Relaxed surfaces of NbMo6S8 (P-1)

Miller indices refer to the conventional cell with roughly a = 6.6 Å, b = 9.2 Å, c = 9.3 Å, alpha = 88.4°, beta = 97.0°, gamma = 91.8°. A slab's termination, or an adsorbate's site, needn't be the most stable one. Unless it was free, the lattice is the bulk crystal's, which may come from another functional.

A (100) slab with C added as an adsorbate (1 C, 24 Mo, 4 Nb and 32 S atoms, net moment 0.5 μB), relaxed in RPBE with the first 40 atoms held:
61
Lattice="9.2837 0 0 0.2835 9.3923 0 0 0 26.3714" pbc="T T F"
S 8.596 2.606 6.105
S 4.039 7.322 6.123
S 2.338 4.406 6.652
S 7.101 9.027 6.746
Mo 1.815 6.767 6.826
Mo 6.261 1.983 6.884
S 5.857 4.385 7.113
S 1.364 9.16 7.078
Nb 1.39 2.265 7.4
S 8.813 6.043 7.577
S 3.989 1.472 7.704
Mo 8.368 0.984 8.039
Mo 3.893 5.738 8.014
Mo 7.917 3.671 8.242
Mo 3.386 8.351 8.261
Mo 5.914 0.318 8.915
Mo 1.39 5.022 8.938
Mo 5.395 2.969 9.151
Mo 0.922 7.724 9.156
S 5.303 7.213 9.45
S 0.501 2.671 9.595
Nb 7.836 6.466 9.739
S 3.442 4.305 10.024
S 8.22 8.951 10.084
Mo 7.52 1.952 10.43
Mo 3.065 6.71 10.374
S 2.465 9.074 10.421
S 6.936 4.31 10.463
S 5.199 1.365 11.023
S 0.614 6.053 11.037
S 8.379 1.976 12.834
S 3.794 6.663 12.848
S 2.057 3.718 13.409
Mo 1.473 6.076 13.442
Mo 5.928 1.318 13.497
S 6.812 8.347 13.45
S 5.551 3.723 13.847
S 1.056 8.47 13.787
Nb 1.156 1.562 14.132
S 8.492 5.357 14.277
S 3.67 0.798 14.393
Mo 8.067 0.303 14.74
Mo 3.612 5.067 14.717
Mo 7.646 3.03 14.895
Mo 3.066 7.711 14.947
Mo 1.091 4.352 15.624
Mo 5.889 9.101 15.618
Mo 5.107 2.329 15.84
Mo 0.636 7.031 15.846
S 5.04 6.564 16.161
S 0.175 1.971 16.288
Nb 7.581 5.357 16.687
C 6.547 3.534 16.765
S 3.165 3.668 16.771
S 7.902 8.274 16.78
Mo 2.767 6.07 16.979
Mo 7.142 1.332 17.062
S 2.185 8.404 17.114
S 4.929 0.755 17.734
S 0.514 5.46 17.788
S 7.255 3.637 18.424

A (100) slab with O added as an adsorbate (24 Mo, 4 Nb, 1 O and 32 S atoms, net moment 0.4 μB), relaxed in RPBE with the first 40 atoms held:
61
Lattice="9.2837 0 0 0.2835 9.3923 0 0 0 26.3714" pbc="T T F"
S 8.596 2.606 6.105
S 4.039 7.322 6.123
S 2.338 4.406 6.652
S 7.101 9.027 6.746
Mo 1.815 6.767 6.826
Mo 6.261 1.983 6.884
S 5.857 4.385 7.113
S 1.364 9.16 7.078
Nb 1.39 2.265 7.4
S 8.813 6.043 7.577
S 3.989 1.472 7.704
Mo 8.368 0.984 8.039
Mo 3.893 5.738 8.014
Mo 7.917 3.671 8.242
Mo 3.386 8.351 8.261
Mo 5.914 0.318 8.915
Mo 1.39 5.022 8.938
Mo 5.395 2.969 9.151
Mo 0.922 7.724 9.156
S 5.303 7.213 9.45
S 0.501 2.671 9.595
Nb 7.836 6.466 9.739
S 3.442 4.305 10.024
S 8.22 8.951 10.084
Mo 7.52 1.952 10.43
Mo 3.065 6.71 10.374
S 2.465 9.074 10.421
S 6.936 4.31 10.463
S 5.199 1.365 11.023
S 0.614 6.053 11.037
S 8.379 1.976 12.834
S 3.794 6.663 12.848
S 2.057 3.718 13.409
Mo 1.473 6.076 13.442
Mo 5.928 1.318 13.497
S 6.812 8.347 13.45
S 5.551 3.723 13.847
S 1.056 8.47 13.787
Nb 1.156 1.562 14.132
S 8.492 5.357 14.277
S 3.68 0.809 14.426
Mo 8.066 0.31 14.71
Mo 3.618 5.041 14.718
Mo 7.589 2.998 14.934
Mo 3.018 7.706 14.982
Mo 1.132 4.324 15.581
Mo 5.885 9.079 15.618
Mo 5.085 2.3 15.84
Mo 0.561 6.964 15.794
S 4.94 6.57 16.177
S 0.183 1.995 16.288
S 3.148 3.649 16.788
S 7.965 8.377 16.764
Mo 7.156 1.313 17.046
Mo 2.691 6.033 16.992
S 6.616 3.687 17.138
S 2.083 8.355 17.139
Nb 7.252 6.076 17.374
S 4.941 0.728 17.743
S 0.383 5.342 17.685
O 6.916 6.427 19.006

A (100) slab (24 Mo, 4 Nb and 32 S atoms, net moment 0.5 μB), relaxed in RPBE with the first 40 atoms held:
60
Lattice="9.2837 0 0 0.2835 9.3923 0 0 0 26.3714" pbc="T T F"
S 8.596 2.606 6.105
S 4.039 7.322 6.123
S 2.338 4.406 6.652
S 7.101 9.027 6.746
Mo 1.815 6.767 6.826
Mo 6.261 1.983 6.884
S 5.857 4.385 7.113
S 1.364 9.16 7.078
Nb 1.39 2.265 7.4
S 8.813 6.043 7.577
S 3.989 1.472 7.704
Mo 8.368 0.984 8.039
Mo 3.893 5.738 8.014
Mo 7.917 3.671 8.242
Mo 3.386 8.351 8.261
Mo 5.914 0.318 8.915
Mo 1.39 5.022 8.938
Mo 5.395 2.969 9.151
Mo 0.922 7.724 9.156
S 5.303 7.213 9.45
S 0.501 2.671 9.595
Nb 7.836 6.466 9.739
S 3.442 4.305 10.024
S 8.22 8.951 10.084
Mo 7.52 1.952 10.43
Mo 3.065 6.71 10.374
S 2.465 9.074 10.421
S 6.936 4.31 10.463
S 5.199 1.365 11.023
S 0.614 6.053 11.037
S 8.379 1.976 12.834
S 3.794 6.663 12.848
S 2.057 3.718 13.409
Mo 1.473 6.076 13.442
Mo 5.928 1.318 13.497
S 6.812 8.347 13.45
S 5.551 3.723 13.847
S 1.056 8.47 13.787
Nb 1.156 1.562 14.132
S 8.492 5.357 14.277
S 3.692 0.817 14.421
Mo 8.071 0.304 14.715
Mo 3.599 5.061 14.72
Mo 7.602 3.008 14.934
Mo 3.079 7.711 14.957
Mo 1.077 4.358 15.631
Mo 5.891 9.068 15.61
Mo 0.624 7.046 15.834
Mo 5.101 2.29 15.859
S 5.005 6.555 16.17
S 0.18 1.987 16.294
Nb 7.595 5.768 16.463
S 3.136 3.643 16.759
S 7.913 8.261 16.796
Mo 7.18 1.26 17.048
Mo 2.731 6.046 16.987
S 2.175 8.394 17.126
S 6.663 3.621 17.218
S 4.955 0.705 17.748
S 0.389 5.426 17.766
